Relaxed structures: AgZn2InS4

In AgZn2InS4, one Zn atom in 10 was replaced by Cu, Sb or Hg. All runs used one cell of 40 atoms, in which the atoms and the lattice relaxed.

Cu substituting for Zn in AgZn2InS4 (I-42m), 1 in 10, spin-polarized, relaxed in r2SCAN:
{"group": "I-4", "cell": {"a": 12.514, "c": 11.147}, "sites": [["Ag", "2c", 0, 0.5, 0.25], ["Ag", "8g", 0.097, 0.8008, 0.7532], ["Cu", "2a", 0, 0, 0], ["In", "2d", 0, 0.5, 0.75], ["In", "8g", 0.1002, 0.8018, 0.2465], ["S", "8g", 0.0472, 0.1502, 0.3846], ["S", "8g", 0.048, 0.6489, 0.6147], ["S", "8g", 0.0511, 0.6519, 0.1131], ["S", "8g", 0.0523, 0.1488, 0.8922], ["S", "8g", 0.2464, 0.7511, 0.3852], ["Zn", "2b", 0, 0, 0.5], ["Zn", "8g", 0.1007, 0.2988, 0.4995], ["Zn", "8g", 0.1008, 0.3014, 0.9998]]}

Cu substituting for Zn in AgZn2InS4 (I-42m), 1 in 10, spin-polarized, relaxed in PBEsol (doubtful):
{"group": "I-4", "cell": {"a": 12.379, "c": 11.102}, "sites": [["Ag", "2c", 0, 0.5, 0.25], ["Ag", "8g", 0.0975, 0.8002, 0.7527], ["Cu", "2a", 0, 0, 0], ["In", "2d", 0, 0.5, 0.75], ["In", "8g", 0.1008, 0.8022, 0.2474], ["S", "8g", 0.0492, 0.1498, 0.3844], ["S", "8g", 0.0493, 0.6502, 0.6147], ["S", "8g", 0.0496, 0.1474, 0.8901], ["S", "8g", 0.0501, 0.6506, 0.1141], ["S", "8g", 0.249, 0.7502, 0.3854], ["Zn", "2b", 0, 0, 0.5], ["Zn", "8g", 0.0998, 0.2993, 0.9987], ["Zn", "8g", 0.1004, 0.2995, 0.4993]]}

Cu substituting for Zn in AgZn2InS4 (I-42m), 1 in 10, spin-polarized, relaxed in r2SCAN+D3(BJ):
{"group": "I-4", "cell": {"a": 12.444, "c": 11.093}, "sites": [["Ag", "2c", 0, 0.5, 0.25], ["Ag", "8g", 0.097, 0.8008, 0.7534], ["Cu", "2a", 0, 0, 0], ["In", "2d", 0, 0.5, 0.75], ["In", "8g", 0.1002, 0.802, 0.2463], ["S", "8g", 0.0475, 0.1501, 0.3846], ["S", "8g", 0.048, 0.6492, 0.6147], ["S", "8g", 0.051, 0.6516, 0.113], ["S", "8g", 0.052, 0.149, 0.8925], ["S", "8g", 0.2466, 0.751, 0.3852], ["Zn", "2b", 0, 0, 0.5], ["Zn", "8g", 0.1008, 0.2987, 0.4995], ["Zn", "8g", 0.1008, 0.3017, 0.9999]]}

Sb substituting for Zn in AgZn2InS4 (I-42m), 1 in 10, spin-polarized, relaxed in r2SCAN:
{"group": "I-4", "cell": {"a": 12.761, "c": 11.023}, "sites": [["Ag", "2c", 0, 0.5, 0.25], ["Ag", "8g", 0.1026, 0.8005, 0.7541], ["In", "2d", 0, 0.5, 0.75], ["In", "8g", 0.1007, 0.8012, 0.2478], ["S", "8g", 0.037, 0.6513, 0.6154], ["S", "8g", 0.0469, 0.1486, 0.383], ["S", "8g", 0.0533, 0.6522, 0.1146], ["S", "8g", 0.0608, 0.1778, 0.8825], ["S", "8g", 0.2425, 0.7474, 0.3871], ["Sb", "2a", 0, 0, 0], ["Zn", "2b", 0, 0, 0.5], ["Zn", "8g", 0.1035, 0.3202, 0.0028], ["Zn", "8g", 0.1065, 0.2957, 0.4976]]}

Sb substituting for Zn in AgZn2InS4 (I-42m), 1 in 10, spin-polarized, relaxed in PBEsol:
{"group": "I-4", "cell": {"a": 12.636, "c": 10.964}, "sites": [["Ag", "2c", 0, 0.5, 0.25], ["Ag", "8g", 0.1023, 0.8015, 0.7542], ["In", "2d", 0, 0.5, 0.75], ["In", "8g", 0.0999, 0.8008, 0.2476], ["S", "8g", 0.0381, 0.6536, 0.6167], ["S", "8g", 0.0488, 0.1482, 0.3831], ["S", "8g", 0.0529, 0.6498, 0.1146], ["S", "8g", 0.0589, 0.1776, 0.882], ["S", "8g", 0.2443, 0.7465, 0.386], ["Sb", "2a", 0, 0, 0], ["Zn", "2b", 0, 0, 0.5], ["Zn", "8g", 0.1034, 0.3204, 0.0031], ["Zn", "8g", 0.1065, 0.2955, 0.4985]]}

Sb substituting for Zn in AgZn2InS4 (I-42m), 1 in 10, spin-polarized, relaxed in r2SCAN+D3(BJ):
{"group": "I-4", "cell": {"a": 12.696, "c": 10.955}, "sites": [["Ag", "2c", 0, 0.5, 0.25], ["Ag", "8g", 0.1028, 0.8003, 0.7547], ["In", "2d", 0, 0.5, 0.75], ["In", "8g", 0.1003, 0.8019, 0.2472], ["S", "8g", 0.0364, 0.6519, 0.6156], ["S", "8g", 0.0474, 0.1482, 0.3828], ["S", "8g", 0.0535, 0.6518, 0.1146], ["S", "8g", 0.0604, 0.1785, 0.8833], ["S", "8g", 0.2421, 0.7473, 0.387], ["Sb", "2a", 0, 0, 0], ["Zn", "2b", 0, 0, 0.5], ["Zn", "8g", 0.1034, 0.3214, 0.0034], ["Zn", "8g", 0.107, 0.2952, 0.4974]]}

Hg substituting for Zn in AgZn2InS4 (I-42m), 1 in 10, relaxed in r2SCAN:
{"group": "I-4", "cell": {"a": 12.566, "c": 11.262}, "sites": [["Ag", "2c", 0, 0.5, 0.25], ["Ag", "8g", 0.1061, 0.7975, 0.7447], ["Hg", "2a", 0, 0, 0], ["In", "2d", 0, 0.5, 0.75], ["In", "8g", 0.1017, 0.7984, 0.2526], ["S", "8g", 0.045, 0.6468, 0.6124], ["S", "8g", 0.0463, 0.1511, 0.3867], ["S", "8g", 0.0513, 0.6534, 0.1147], ["S", "8g", 0.0541, 0.1617, 0.8753], ["S", "8g", 0.2474, 0.7481, 0.3891], ["Zn", "2b", 0, 0, 0.5], ["Zn", "8g", 0.0994, 0.3043, 0.9987], ["Zn", "8g", 0.1025, 0.2997, 0.4987]]}

Hg substituting for Zn in AgZn2InS4 (I-42m), 1 in 10, relaxed in PBEsol:
{"group": "I-4", "cell": {"a": 12.455, "c": 11.185}, "sites": [["Ag", "2c", 0, 0.5, 0.25], ["Ag", "8g", 0.1055, 0.7975, 0.7448], ["Hg", "2a", 0, 0, 0], ["In", "2d", 0, 0.5, 0.75], ["In", "8g", 0.1017, 0.7983, 0.2525], ["S", "8g", 0.0459, 0.6485, 0.6128], ["S", "8g", 0.0482, 0.1505, 0.3862], ["S", "8g", 0.0507, 0.6515, 0.1153], ["S", "8g", 0.0522, 0.1618, 0.8751], ["S", "8g", 0.2476, 0.2506, 0.1117], ["Zn", "2b", 0, 0, 0.5], ["Zn", "8g", 0.0994, 0.3039, 0.9989], ["Zn", "8g", 0.1024, 0.2997, 0.4987]]}

Hg substituting for Zn in AgZn2InS4 (I-42m), 1 in 10, relaxed in r2SCAN+D3(BJ):
{"group": "I-4", "cell": {"a": 12.494, "c": 11.212}, "sites": [["Ag", "2c", 0, 0.5, 0.25], ["Ag", "8g", 0.1066, 0.7973, 0.7445], ["Hg", "2a", 0, 0, 0], ["In", "2d", 0, 0.5, 0.75], ["In", "8g", 0.1018, 0.7985, 0.2526], ["S", "8g", 0.045, 0.6471, 0.6123], ["S", "8g", 0.0465, 0.151, 0.3868], ["S", "8g", 0.0512, 0.6532, 0.1148], ["S", "8g", 0.0535, 0.1619, 0.8752], ["S", "8g", 0.2476, 0.7479, 0.3894], ["Zn", "2b", 0, 0, 0.5], ["Zn", "8g", 0.0992, 0.3044, 0.9987], ["Zn", "8g", 0.1026, 0.2996, 0.4986]]}
